Relaxed crystal structures

TaReO6 (Fm-3m), relaxed in r2SCAN:
{"group": "Fm-3m", "cell": {"a": 7.636}, "sites": [["Ta", "4a", 0, 0, 0], ["Re", "4b", 0.5, 0.5, 0.5], ["O", "24e", 0.2573, 0, 0]]}

TaVO5 (P4/nmm), relaxed in PBEsol:
{"group": "P4/nmm", "origin": 2, "cell": {"a": 6.802, "c": 3.973}, "sites": [["Ta", "2c", 0.25, 0.25, 0.285], ["V", "2a", 0.75, 0.25, 0], ["O", "2c", 0.25, 0.25, 0.7455], ["O", "8i", 0.25, 0.5409, 0.2371]]}

TaVO5 (P4/nmm), relaxed in r2SCAN:
{"group": "P4/nmm", "origin": 2, "cell": {"a": 6.795, "c": 3.99}, "sites": [["Ta", "2c", 0.25, 0.25, 0.2877], ["V", "2a", 0.75, 0.25, 0], ["O", "2c", 0.25, 0.25, 0.7436], ["O", "8i", 0.25, 0.5412, 0.2369]]}

TaO(AsO4) (P4/n), relaxed in PBEsol:
{"group": "P4/n", "origin": 2, "cell": {"a": 6.645, "c": 3.945}, "sites": [["Ta", "2c", 0.25, 0.25, 0.2318], ["As", "2b", 0.25, 0.75, 0.5], ["O", "2c", 0.25, 0.25, 0.7638], ["O", "8g", 0.2964, 0.5448, 0.2609]]}

Ta2O5 (I41/amd), relaxed in PBEsol:
{"group": "I4_1/amd", "origin": 1, "cell": {"a": 3.853, "c": 26.002}, "sites": [["Ta", "8e", 0, 0, 0.0731], ["O", "4a", 0, 0, 0], ["O", "8e", 0, 0, 0.1569], ["O", "8e", 0, 0, 0.3236]]}
